Relaxed point defects in SrAl2O4 (P63)

Each is one defect in a periodic cell, named by the atoms that it adds and removes. Nearby atoms may have rearranged, and its site needn't be the most stable one. Unless it was free, the lattice is the bulk crystal's, which may come from another functional.

One interstitial Co atom (Al24CoO48Sr12, net moment 3 μB), relaxed in r2SCAN with the lattice free:
85
Lattice="4.4676 7.6586 0.0091 4.4961 -7.6751 0.0173 -0.0493 0.0094 -16.8291" pbc="T T T"
Sr 4.444 2.452 -16.759
Sr 4.441 -7.585 -16.607
O 6.422 0.644 -16.644
O 1.779 1.943 -16.618
O 2.676 -3.714 -15.393
Al 5.788 5.056 -15.291
O 4.476 -0.732 -15.003
Al 6.041 0.073 -15.029
Al 1.5 2.38 -14.944
O 4.37 4.144 -14.778
O 5.977 -3.539 -14.749
O 7.39 -0.984 -14.628
O 4.394 -5.907 -14.493
O 1.599 -1.044 -14.502
Al 2.944 4.988 -14.26
Al 7.358 2.651 -14.227
Al 3.082 -0.171 -14.091
O 6.01 1.535 -14.072
O 2.796 1.558 -14.086
O 2.95 -4.193 -12.654
Co 1.918 -2.363 -12.607
Sr 8.868 -0.025 -12.555
Sr 4.864 -2.628 -12.52
O 2.868 4.899 -12.503
O 3.376 -0.726 -12.431
Sr 4.381 2.634 -12.399
O 1.695 1.103 -11.119
Al 2.972 -4.834 -10.98
O 7.228 1.092 -11.039
Al 3.007 -0.039 -10.834
Al 7.411 -2.469 -10.749
O 4.535 -4.264 -10.407
O 5.953 -1.527 -10.42
O 4.422 0.904 -10.355
O 4.295 6.177 -10.35
O 6.065 3.542 -10.166
Al 6.027 0.216 -10.096
Al 1.506 2.487 -10.069
O 2.891 3.585 -10.114
Al 5.736 5.255 -9.83
O 2.676 -1.342 -9.711
Sr 4.462 -2.515 -8.403
O 6.426 0.447 -8.405
O 1.452 1.891 -8.438
Sr 4.457 2.604 -8.314
O 5.192 5.079 -8.143
Sr 4.445 7.561 -8.143
Al 1.492 2.455 -6.783
O 6.164 -3.475 -6.726
Al 6.074 0.08 -6.725
O 4.509 -0.717 -6.624
O 2.887 -3.432 -6.504
Al 5.824 5.114 -6.526
O 7.412 -0.924 -6.169
O 4.492 -5.86 -6.095
O 1.649 -0.862 -6.077
O 2.967 1.762 -6.14
O 6.038 1.652 -5.955
Al 3.134 0.056 -5.836
Al 2.996 -5.018 -5.738
Al 7.34 -2.635 -5.714
O 4.49 4.409 -5.623
Sr 4.285 -2.48 -4.336
Sr 4.44 7.605 -4.177
O 3.038 -4.578 -4.053
O 6.655 -2.698 -4.1
O 3.584 -0.038 -4.145
Sr 4.571 2.482 -4.008
O 4.47 5.605 -2.683
Al 7.326 -2.683 -2.483
Al 3.08 -0.144 -2.473
O 7.276 0.811 -2.451
Al 3.012 -5.095 -2.387
O 1.566 0.731 -2.278
O 2.92 -1.868 -2.157
O 2.931 3.314 -1.959
O 6.005 3.308 -1.77
Al 5.829 5.067 -1.726
O 4.497 -4.611 -1.592
O 4.427 0.558 -1.618
O 6.273 -1.711 -1.462
Al 1.576 2.307 -1.493
Al 6.09 0.031 -1.426
O 5.457 5.535 -0.091
Sr 4.456 -2.644 0.013
